Relaxed structures from a DFT study of the etch step *TiF + HCl(g) → *TiF-Cl + H (on 1 F) (HCl splitting its H-Cl bond) on fluorinated rutile TiO2(110), with 5.2 terminal F and 5.2 bridging F per nm²

They can include metastable forms and reference structures, such as a clean host or a free molecule. Learned potentials proposed many of the starting structures, and made any amorphous part.

A slab (ClF12H13O72Ti36), relaxed in r2SCAN+rVV10 with the first 54 atoms held:
134
Lattice="10.9719 0 0 3.3121 10.4601 0 0 0 27.5" pbc="T T F"
H 0.694 0.504 6
H 3.074 2.247 6
H 5.455 3.991 6
H 7.835 5.734 6
H 10.216 7.477 6
H 12.597 9.221 6
H 6.2 1.511 6.433
O 2.484 1.582 6.391
O 4.865 3.325 6.391
H 8.581 3.255 6.433
H 10.962 4.998 6.433
O 7.245 5.068 6.391
H 2.371 6.741 6.433
O 9.626 6.812 6.391
H 4.751 8.485 6.433
O 12.007 8.555 6.391
H 7.132 10.228 6.433
O 3.415 10.299 6.391
O 6.676 0.872 7.001
O 9.057 2.615 7.001
O 11.438 4.358 7.001
O 2.846 6.102 7.001
O 5.227 7.845 7.001
O 7.608 9.588 7.001
Ti 0 0 8.27
Ti 5.486 0 8.27
O 9.032 0.152 8.27
O 4.321 1.591 8.27
Ti 2.381 1.743 8.27
Ti 7.867 1.743 8.27
O 11.413 1.895 8.27
O 6.701 3.335 8.27
Ti 4.761 3.487 8.27
Ti 10.247 3.487 8.27
O 2.821 3.639 8.27
O 9.082 5.078 8.27
Ti 1.656 5.23 8.27
Ti 7.142 5.23 8.27
O 5.202 5.382 8.27
O 11.463 6.821 8.27
Ti 4.037 6.973 8.27
Ti 9.523 6.973 8.27
O 7.583 7.125 8.27
O 2.871 8.565 8.27
Ti 6.417 8.717 8.27
Ti 11.903 8.717 8.27
O 9.963 8.869 8.27
O 5.252 10.308 8.27
O 6.676 0.872 9.538
O 9.057 2.615 9.538
O 11.438 4.358 9.538
O 2.846 6.102 9.538
O 5.227 7.845 9.538
O 7.608 9.588 9.538
O 2.405 1.735 10.28
O 4.786 3.478 10.279
O 7.167 5.222 10.28
O 9.548 6.966 10.279
O 11.929 8.709 10.28
O 3.336 10.451 10.281
O 8.62 0.723 11.53
Ti 6.676 0.85 11.499
O 4.761 0.998 11.542
O 11 2.466 11.529
Ti 9.055 2.595 11.5
O 7.141 2.741 11.543
O 2.409 4.209 11.531
Ti 11.437 4.336 11.498
O 9.522 4.485 11.542
O 4.79 5.953 11.529
Ti 2.846 6.082 11.502
O 11.903 6.229 11.544
O 7.17 7.696 11.532
Ti 5.227 7.824 11.502
O 3.311 7.972 11.543
O 9.552 9.439 11.53
Ti 7.608 9.568 11.498
O 5.692 9.714 11.544
Ti 1.161 0.827 11.577
Ti 3.539 2.569 11.572
Ti 5.918 4.312 11.573
Ti 8.298 6.053 11.575
Ti 10.678 7.795 11.57
Ti 13.066 9.544 11.565
O 2.397 1.733 12.82
O 4.778 3.478 12.82
O 7.157 5.222 12.822
O 9.54 6.964 12.82
O 11.922 8.708 12.824
O 3.329 10.451 12.822
O 6.694 0.855 13.52
O 9.077 2.599 13.521
O 11.454 4.34 13.518
O 2.87 6.088 13.521
O 5.242 7.825 13.523
O 7.628 9.573 13.519
Ti 7.936 1.658 14.711
Ti 10.316 3.404 14.715
Ti 1.727 5.144 14.705
Ti 4.106 6.888 14.732
Ti 6.485 8.631 14.71
Ti 8.864 10.377 14.713
O 9.031 0.165 14.768
O 4.359 1.549 14.799
O 11.413 1.908 14.776
O 6.74 3.294 14.8
O 2.821 3.648 14.771
O 9.12 5.037 14.802
O 5.201 5.394 14.781
O 11.502 6.783 14.796
O 7.586 7.138 14.773
O 2.909 8.523 14.81
O 9.963 8.881 14.774
O 5.288 10.267 14.803
Ti 2.439 1.672 14.905
Ti 4.822 3.413 14.903
Ti 7.202 5.157 14.904
Ti 9.58 6.903 14.904
Ti 11.962 8.642 14.875
Ti 3.372 10.389 14.902
F 6.698 0.853 16.018
F 9.076 2.596 16.018
F 11.459 4.344 16.015
F 2.859 6.069 16.014
F 5.262 7.826 16.016
F 7.629 9.57 16.017
F 11.897 8.749 16.647
F 10.945 0.036 16.653
F 2.376 1.768 16.655
F 4.753 3.503 16.653
F 7.133 5.257 16.654
F 9.518 6.996 16.655
H 13.318 8.381 18.147
Cl 3.347 7.796 18.699

A slab (ClF12H13O72Ti36), relaxed in r2SCAN+rVV10 with the first 54 atoms held:
134
Lattice="10.9719 0 0 3.3121 10.4601 0 0 0 27.5" pbc="T T F"
H 0.694 0.504 6
H 3.074 2.247 6
H 5.455 3.991 6
H 7.835 5.734 6
H 10.216 7.477 6
H 12.597 9.221 6
H 6.2 1.511 6.433
O 2.484 1.582 6.391
O 4.865 3.325 6.391
H 8.581 3.255 6.433
H 10.962 4.998 6.433
O 7.245 5.068 6.391
H 2.371 6.741 6.433
O 9.626 6.812 6.391
H 4.751 8.485 6.433
O 12.007 8.555 6.391
H 7.132 10.228 6.433
O 3.415 10.299 6.391
O 6.676 0.872 7.001
O 9.057 2.615 7.001
O 11.438 4.358 7.001
O 2.846 6.102 7.001
O 5.227 7.845 7.001
O 7.608 9.588 7.001
Ti 0 0 8.27
Ti 5.486 0 8.27
O 9.032 0.152 8.27
O 4.321 1.591 8.27
Ti 2.381 1.743 8.27
Ti 7.867 1.743 8.27
O 11.413 1.895 8.27
O 6.701 3.335 8.27
Ti 4.761 3.487 8.27
Ti 10.247 3.487 8.27
O 2.821 3.639 8.27
O 9.082 5.078 8.27
Ti 1.656 5.23 8.27
Ti 7.142 5.23 8.27
O 5.202 5.382 8.27
O 11.463 6.821 8.27
Ti 4.037 6.973 8.27
Ti 9.523 6.973 8.27
O 7.583 7.125 8.27
O 2.871 8.565 8.27
Ti 6.417 8.717 8.27
Ti 11.903 8.717 8.27
O 9.963 8.869 8.27
O 5.252 10.308 8.27
O 6.676 0.872 9.538
O 9.057 2.615 9.538
O 11.438 4.358 9.538
O 2.846 6.102 9.538
O 5.227 7.845 9.538
O 7.608 9.588 9.538
O 2.406 1.734 10.279
O 4.786 3.477 10.28
O 7.168 5.221 10.28
O 9.549 6.965 10.279
O 11.929 8.707 10.28
O 3.336 10.45 10.28
O 8.621 0.722 11.527
Ti 6.676 0.849 11.502
O 4.761 0.997 11.547
O 11.001 2.465 11.529
Ti 9.054 2.592 11.502
O 7.141 2.741 11.544
O 2.409 4.209 11.528
Ti 11.436 4.335 11.499
O 9.523 4.484 11.546
O 4.79 5.952 11.529
Ti 2.843 6.08 11.499
O 11.903 6.228 11.545
O 7.17 7.695 11.528
Ti 5.227 7.822 11.499
O 3.312 7.971 11.545
O 9.552 9.439 11.53
Ti 7.606 9.567 11.498
O 5.691 9.714 11.544
Ti 1.16 0.825 11.579
Ti 3.538 2.567 11.571
Ti 5.917 4.31 11.574
Ti 8.297 6.051 11.575
Ti 10.676 7.795 11.57
Ti 13.065 9.543 11.564
O 2.394 1.735 12.82
O 4.777 3.479 12.821
O 7.158 5.221 12.822
O 9.539 6.966 12.82
O 11.92 8.712 12.824
O 3.327 10.452 12.821
O 6.706 0.853 13.522
O 9.076 2.59 13.523
O 11.462 4.337 13.52
O 2.869 6.077 13.521
O 5.252 7.823 13.521
O 7.626 9.564 13.518
Ti 7.935 1.657 14.735
Ti 10.312 3.402 14.707
Ti 1.726 5.139 14.716
Ti 4.106 6.885 14.709
Ti 6.484 8.633 14.717
Ti 8.867 10.374 14.703
O 9.035 0.164 14.792
O 4.359 1.546 14.792
O 11.413 1.902 14.784
O 6.742 3.291 14.8
O 2.823 3.647 14.781
O 9.123 5.037 14.794
O 5.205 5.391 14.78
O 11.503 6.778 14.794
O 7.585 7.135 14.784
O 2.911 8.52 14.786
O 9.967 8.878 14.777
O 5.293 10.264 14.796
Ti 2.439 1.668 14.906
Ti 4.823 3.409 14.904
Ti 7.202 5.155 14.906
Ti 9.579 6.903 14.906
Ti 11.967 8.634 14.872
Ti 3.371 10.388 14.903
F 6.682 0.851 16.014
F 9.081 2.613 16.016
F 11.458 4.34 16.017
F 2.868 6.084 16.018
F 5.245 7.826 16.019
F 7.631 9.57 16.016
F 11.915 8.727 16.646
F 2.382 1.755 16.656
F 4.757 3.5 16.654
F 7.145 5.242 16.657
F 9.528 6.988 16.657
F 3.322 10.443 16.658
H 12.027 10.158 18.136
Cl 8.457 0.806 18.732

A slab (ClF12H13O72Ti36), relaxed in r2SCAN+rVV10 with the first 54 atoms held:
134
Lattice="10.9719 0 0 3.3121 10.4601 0 0 0 27.5" pbc="T T F"
H 0.694 0.504 6
H 3.074 2.247 6
H 5.455 3.991 6
H 7.835 5.734 6
H 10.216 7.477 6
H 12.597 9.221 6
H 6.2 1.511 6.433
O 2.484 1.582 6.391
O 4.865 3.325 6.391
H 8.581 3.255 6.433
H 10.962 4.998 6.433
O 7.245 5.068 6.391
H 2.371 6.741 6.433
O 9.626 6.812 6.391
H 4.751 8.485 6.433
O 12.007 8.555 6.391
H 7.132 10.228 6.433
O 3.415 10.299 6.391
O 6.676 0.872 7.001
O 9.057 2.615 7.001
O 11.438 4.358 7.001
O 2.846 6.102 7.001
O 5.227 7.845 7.001
O 7.608 9.588 7.001
Ti 0 0 8.27
Ti 5.486 0 8.27
O 9.032 0.152 8.27
O 4.321 1.591 8.27
Ti 2.381 1.743 8.27
Ti 7.867 1.743 8.27
O 11.413 1.895 8.27
O 6.701 3.335 8.27
Ti 4.761 3.487 8.27
Ti 10.247 3.487 8.27
O 2.821 3.639 8.27
O 9.082 5.078 8.27
Ti 1.656 5.23 8.27
Ti 7.142 5.23 8.27
O 5.202 5.382 8.27
O 11.463 6.821 8.27
Ti 4.037 6.973 8.27
Ti 9.523 6.973 8.27
O 7.583 7.125 8.27
O 2.871 8.565 8.27
Ti 6.417 8.717 8.27
Ti 11.903 8.717 8.27
O 9.963 8.869 8.27
O 5.252 10.308 8.27
O 6.676 0.872 9.538
O 9.057 2.615 9.538
O 11.438 4.358 9.538
O 2.846 6.102 9.538
O 5.227 7.845 9.538
O 7.608 9.588 9.538
O 2.426 1.744 10.272
O 4.781 3.468 10.28
O 7.178 5.219 10.278
O 9.56 6.965 10.283
O 11.914 8.686 10.287
O 3.339 10.44 10.26
O 8.616 0.717 11.503
Ti 6.691 0.829 11.489
O 11.003 2.461 11.501
Ti 3.55 2.578 11.518
Ti 9.059 2.603 11.489
O 2.415 4.213 11.544
Ti 11.454 4.308 11.504
O 4.791 5.951 11.529
Ti 2.834 6.109 11.499
O 7.174 7.694 11.533
Ti 5.242 7.799 11.498
Ti 10.712 7.819 11.541
O 3.316 7.968 11.534
O 9.558 9.437 11.531
Ti 7.598 9.585 11.502
Ti 1.148 0.805 11.625
O 4.762 0.996 11.556
O 7.149 2.74 11.566
Ti 5.939 4.318 11.592
O 9.528 4.478 11.562
Ti 8.327 6.068 11.574
O 11.902 6.22 11.575
Ti 13.125 9.59 11.589
O 5.699 9.714 11.553
O 2.365 1.74 12.835
O 4.78 3.482 12.811
O 7.151 5.225 12.812
O 9.549 6.967 12.809
O 14.276 10.458 12.762
O 11.959 8.728 12.879
O 6.729 0.816 13.512
O 9.137 2.522 13.52
O 11.47 4.237 13.542
O 2.872 6.131 13.534
O 5.223 7.835 13.525
O 7.643 9.563 13.524
Ti 7.811 1.838 14.624
O 6.729 3.302 14.711
Ti 1.703 5.15 14.668
O 11.532 6.742 14.75
Ti 6.454 8.684 14.676
O 4.356 1.549 14.77
Ti 2.481 1.623 14.837
Ti 10.379 3.276 14.798
O 2.831 3.636 14.777
O 9.117 5.033 14.774
O 5.19 5.383 14.757
Ti 4.132 6.867 14.763
O 7.62 7.12 14.755
O 9.996 8.869 14.773
O 5.315 10.235 14.845
Ti 8.926 10.307 14.757
Ti 4.752 3.425 14.88
Ti 7.233 5.242 14.886
Ti 9.585 6.864 14.875
Ti 12.066 8.583 14.851
O 11.365 1.783 15.013
O 8.987 0.165 15.143
O 2.995 8.62 15.06
Ti 3.542 10.314 15.835
F 6.66 0.907 16.009
F 8.968 2.715 15.994
F 11.473 4.339 16.025
F 2.864 6.05 16.019
F 5.394 7.67 16
F 7.663 9.539 16.02
H 8.833 0.226 16.122
F 2.379 1.705 16.617
F 4.829 3.477 16.632
F 7.116 5.183 16.635
F 9.561 6.967 16.628
F 11.826 8.588 16.621
F 4.505 9.594 17.103
Cl 10.093 0.71 17.664

A slab (ClF12H13O72Ti36), relaxed in r2SCAN+rVV10 with the first 54 atoms held:
134
Lattice="10.9719 0 0 3.3121 10.4601 0 0 0 27.5" pbc="T T F"
H 0.694 0.504 6
H 3.074 2.247 6
H 5.455 3.991 6
H 7.835 5.734 6
H 10.216 7.477 6
H 12.597 9.221 6
H 6.2 1.511 6.433
O 2.484 1.582 6.391
O 4.865 3.325 6.391
H 8.581 3.255 6.433
H 10.962 4.998 6.433
O 7.245 5.068 6.391
H 2.371 6.741 6.433
O 9.626 6.812 6.391
H 4.751 8.485 6.433
O 12.007 8.555 6.391
H 7.132 10.228 6.433
O 3.415 10.299 6.391
O 6.676 0.872 7.001
O 9.057 2.615 7.001
O 11.438 4.358 7.001
O 2.846 6.102 7.001
O 5.227 7.845 7.001
O 7.608 9.588 7.001
Ti 0 0 8.27
Ti 5.486 0 8.27
O 9.032 0.152 8.27
O 4.321 1.591 8.27
Ti 2.381 1.743 8.27
Ti 7.867 1.743 8.27
O 11.413 1.895 8.27
O 6.701 3.335 8.27
Ti 4.761 3.487 8.27
Ti 10.247 3.487 8.27
O 2.821 3.639 8.27
O 9.082 5.078 8.27
Ti 1.656 5.23 8.27
Ti 7.142 5.23 8.27
O 5.202 5.382 8.27
O 11.463 6.821 8.27
Ti 4.037 6.973 8.27
Ti 9.523 6.973 8.27
O 7.583 7.125 8.27
O 2.871 8.565 8.27
Ti 6.417 8.717 8.27
Ti 11.903 8.717 8.27
O 9.963 8.869 8.27
O 5.252 10.308 8.27
O 6.676 0.872 9.538
O 9.057 2.615 9.538
O 11.438 4.358 9.538
O 2.846 6.102 9.538
O 5.227 7.845 9.538
O 7.608 9.588 9.538
O 2.429 1.74 10.285
O 4.778 3.462 10.284
O 7.163 5.209 10.279
O 9.554 6.964 10.278
O 11.91 8.689 10.275
O 3.342 10.443 10.26
O 8.626 0.722 11.5
Ti 6.721 0.83 11.504
O 11.01 2.469 11.503
Ti 3.591 2.6 11.545
Ti 9.056 2.617 11.489
O 2.415 4.205 11.531
Ti 11.476 4.318 11.489
O 4.796 5.952 11.532
Ti 2.842 6.114 11.501
O 7.176 7.7 11.529
Ti 5.265 7.808 11.497
Ti 10.748 7.848 11.509
O 9.55 9.438 11.543
Ti 7.596 9.604 11.498
O 5.696 9.713 11.533
Ti 1.172 0.837 11.588
O 4.773 1 11.576
O 7.149 2.738 11.561
Ti 5.974 4.348 11.569
O 9.526 4.479 11.565
Ti 8.365 6.096 11.597
O 11.908 6.229 11.555
O 3.315 7.967 11.552
Ti 13.162 9.605 11.625
O 0.014 0.014 12.761
O 4.777 3.473 12.808
O 7.159 5.231 12.811
O 9.537 6.964 12.807
O 11.926 8.742 12.836
O 2.37 1.706 12.875
O 6.796 0.813 13.542
O 9.133 2.519 13.519
O 11.488 4.299 13.511
O 2.872 6.07 13.524
O 5.25 7.854 13.525
O 7.583 9.583 13.533
Ti 10.184 3.577 14.624
O 4.389 1.511 14.749
O 9.117 5.051 14.708
Ti 4.068 6.935 14.678
Ti 8.87 10.397 14.668
Ti 2.47 1.558 14.85
Ti 8.039 1.561 14.797
O 6.746 3.297 14.773
O 2.824 3.617 14.772
Ti 1.774 5.07 14.754
O 5.209 5.355 14.755
O 11.506 6.783 14.766
O 7.598 7.147 14.755
O 2.936 8.491 14.845
Ti 6.499 8.602 14.761
Ti 12.002 8.593 14.834
O 9.974 8.868 14.775
Ti 4.859 3.401 14.876
Ti 7.114 5.156 14.884
Ti 9.596 6.973 14.874
O 9.168 0.173 15.014
O 11.427 1.951 15.141
O 5.174 10.217 15.058
Ti 3.394 10.207 15.835
F 6.696 0.842 16.024
F 9.001 2.739 15.992
F 11.42 4.394 16.007
F 2.889 6.043 16.019
F 5.356 7.644 16.001
F 7.663 9.566 16.018
H 11.414 2.115 16.12
F 2.543 1.787 16.619
F 4.77 3.459 16.629
F 7.211 5.25 16.632
F 9.526 6.914 16.626
F 11.952 8.716 16.614
F 3.789 9.071 17.103
Cl 10.577 1.065 17.663

A slab (ClF12H13O72Ti36), relaxed in r2SCAN+rVV10 with the first 54 atoms held:
134
Lattice="10.9719 0 0 3.3121 10.4601 0 0 0 27.5" pbc="T T F"
H 0.694 0.504 6
H 3.074 2.247 6
H 5.455 3.991 6
H 7.835 5.734 6
H 10.216 7.477 6
H 12.597 9.221 6
H 6.2 1.511 6.433
O 2.484 1.582 6.391
O 4.865 3.325 6.391
H 8.581 3.255 6.433
H 10.962 4.998 6.433
O 7.245 5.068 6.391
H 2.371 6.741 6.433
O 9.626 6.812 6.391
H 4.751 8.485 6.433
O 12.007 8.555 6.391
H 7.132 10.228 6.433
O 3.415 10.299 6.391
O 6.676 0.872 7.001
O 9.057 2.615 7.001
O 11.438 4.358 7.001
O 2.846 6.102 7.001
O 5.227 7.845 7.001
O 7.608 9.588 7.001
Ti 0 0 8.27
Ti 5.486 0 8.27
O 9.032 0.152 8.27
O 4.321 1.591 8.27
Ti 2.381 1.743 8.27
Ti 7.867 1.743 8.27
O 11.413 1.895 8.27
O 6.701 3.335 8.27
Ti 4.761 3.487 8.27
Ti 10.247 3.487 8.27
O 2.821 3.639 8.27
O 9.082 5.078 8.27
Ti 1.656 5.23 8.27
Ti 7.142 5.23 8.27
O 5.202 5.382 8.27
O 11.463 6.821 8.27
Ti 4.037 6.973 8.27
Ti 9.523 6.973 8.27
O 7.583 7.125 8.27
O 2.871 8.565 8.27
Ti 6.417 8.717 8.27
Ti 11.903 8.717 8.27
O 9.963 8.869 8.27
O 5.252 10.308 8.27
O 6.676 0.872 9.538
O 9.057 2.615 9.538
O 11.438 4.358 9.538
O 2.846 6.102 9.538
O 5.227 7.845 9.538
O 7.608 9.588 9.538
O 0.022 0 10.259
O 2.42 1.75 10.276
O 4.778 3.48 10.277
O 7.156 5.223 10.28
O 9.551 6.979 10.282
O 11.899 8.698 10.286
O 8.62 0.727 11.516
Ti 6.702 0.835 11.494
O 11.003 2.475 11.535
Ti 9.044 2.617 11.499
O 7.14 2.741 11.546
O 2.407 4.216 11.546
Ti 5.944 4.335 11.542
Ti 11.45 4.329 11.499
O 9.519 4.487 11.543
Ti 2.832 6.106 11.493
O 11.899 6.237 11.545
O 7.165 7.703 11.546
Ti 5.237 7.826 11.492
Ti 10.719 7.832 11.504
O 3.308 7.974 11.521
Ti 7.589 9.594 11.503
O 5.692 9.72 11.516
Ti 1.149 0.83 11.583
O 4.769 1.001 11.557
Ti 3.557 2.582 11.56
O 4.789 5.962 11.557
Ti 8.332 6.087 11.619
O 9.546 9.441 11.563
Ti 13.138 9.598 11.631
O 2.401 1.709 12.839
O 4.78 3.471 12.804
O 7.161 5.219 12.816
O 9.533 6.962 12.811
O 3.338 10.439 12.762
O 11.954 8.746 12.874
O 6.753 0.84 13.536
O 9.079 2.565 13.522
O 11.443 4.355 13.522
O 2.827 6.145 13.516
O 5.2 7.914 13.532
O 7.542 9.608 13.541
Ti 4.149 6.836 14.637
Ti 10.308 3.42 14.687
O 2.81 3.685 14.717
Ti 1.73 5.142 14.742
O 5.207 5.369 14.692
O 7.555 7.161 14.749
O 9.923 8.89 14.744
Ti 8.804 10.447 14.671
O 4.35 1.539 14.772
Ti 7.948 1.662 14.761
O 11.401 1.926 14.831
O 6.723 3.281 14.783
O 9.108 5.056 14.765
O 11.482 6.83 14.815
Ti 6.465 8.632 14.79
Ti 2.346 1.604 14.852
Ti 4.782 3.399 14.857
Ti 7.205 5.12 14.881
Ti 9.561 6.913 14.886
Ti 11.824 8.702 14.854
O 9.141 0.223 15.008
O 5.156 10.278 15.086
O 2.894 8.483 15.167
Ti 10.965 0.118 15.818
F 6.666 0.852 16.018
F 8.977 2.759 15.996
F 11.442 4.379 16.016
F 2.911 6.041 16.013
F 5.31 7.667 16.011
F 7.642 9.582 16.031
H 2.906 8.284 16.143
F 2.413 1.909 16.6
F 4.735 3.548 16.606
F 7.099 5.274 16.624
F 9.461 7.003 16.637
F 11.775 8.778 16.64
F 10.584 1.296 17.061
Cl 3.73 9.31 17.695
